Relaxed crystal structures

BeTaBO5 (P21/c), relaxed in r2SCAN:
{"group": "P2_1/c", "cell": {"a": 4.381, "b": 6.902, "c": 9.116, "beta": 90.09}, "sites": [["Ta", "4e", 0.9842, 0.099, 0.3324], ["Be", "4e", 0.4809, 0.2633, 0.0746], ["B", "4e", 0.5773, 0.4079, 0.3189], ["O", "4e", 0.2192, 0.4067, 0.0176], ["O", "4e", 0.6782, 0.2765, 0.4312], ["O", "4e", 0.7449, 0.3282, 0.1903], ["O", "4e", 0.295, 0.1001, 0.169], ["O", "4e", 0.2479, 0.4172, 0.3044]]}

BeTaBO5 (P4/nmm), relaxed in r2SCAN:
{"group": "P4/nmm", "origin": 2, "cell": {"a": 6.219, "c": 4.134}, "sites": [["Be", "2a", 0.75, 0.25, 0], ["Ta", "2c", 0.25, 0.25, 0.2232], ["B", "2b", 0.75, 0.25, 0.5], ["O", "2c", 0.25, 0.25, 0.7876], ["O", "8i", 0.25, 0.5685, 0.2747]]}

Be2TaBO6 (Ibam), relaxed in r2SCAN:
{"group": "Ibam", "cell": {"a": 9.833, "b": 4.521, "c": 8.446}, "sites": [["Ta", "4d", 0.5, 0, 0], ["B", "4a", 0, 0, 0.25], ["Be", "8j", 0.1779, 0.0558, 0], ["O", "16k", 0.0815, 0.1979, 0.1477], ["O", "8j", 0.3255, 0.2056, 0]]}

Ta2VB3O12 (I41/amd), relaxed in r2SCAN:
{"group": "I4_1/amd", "origin": 2, "cell": {"a": 6.161, "c": 16.288}, "sites": [["V", "4a", 0, 0.75, 0.125], ["Ta", "8e", 0, 0.75, 0.4562], ["B", "4b", 0, 0.25, 0.375], ["B", "8e", 0, 0.75, 0.2888], ["O", "16h", 0, 0.0686, 0.099], ["O", "16h", 0, 0.0718, 0.4335], ["O", "16h", 0, 0.0741, 0.7703]]}

Ta2NbB3O12 (I41/amd), relaxed in r2SCAN:
{"group": "I4_1/amd", "origin": 2, "cell": {"a": 6.227, "c": 16.439}, "sites": [["Nb", "4a", 0, 0.75, 0.125], ["Ta", "8e", 0, 0.75, 0.4582], ["B", "4b", 0, 0.25, 0.375], ["B", "8e", 0, 0.75, 0.2915], ["O", "16h", 0, 0.0719, 0.1001], ["O", "16h", 0, 0.0716, 0.4334], ["O", "16h", 0, 0.0714, 0.7666]]}
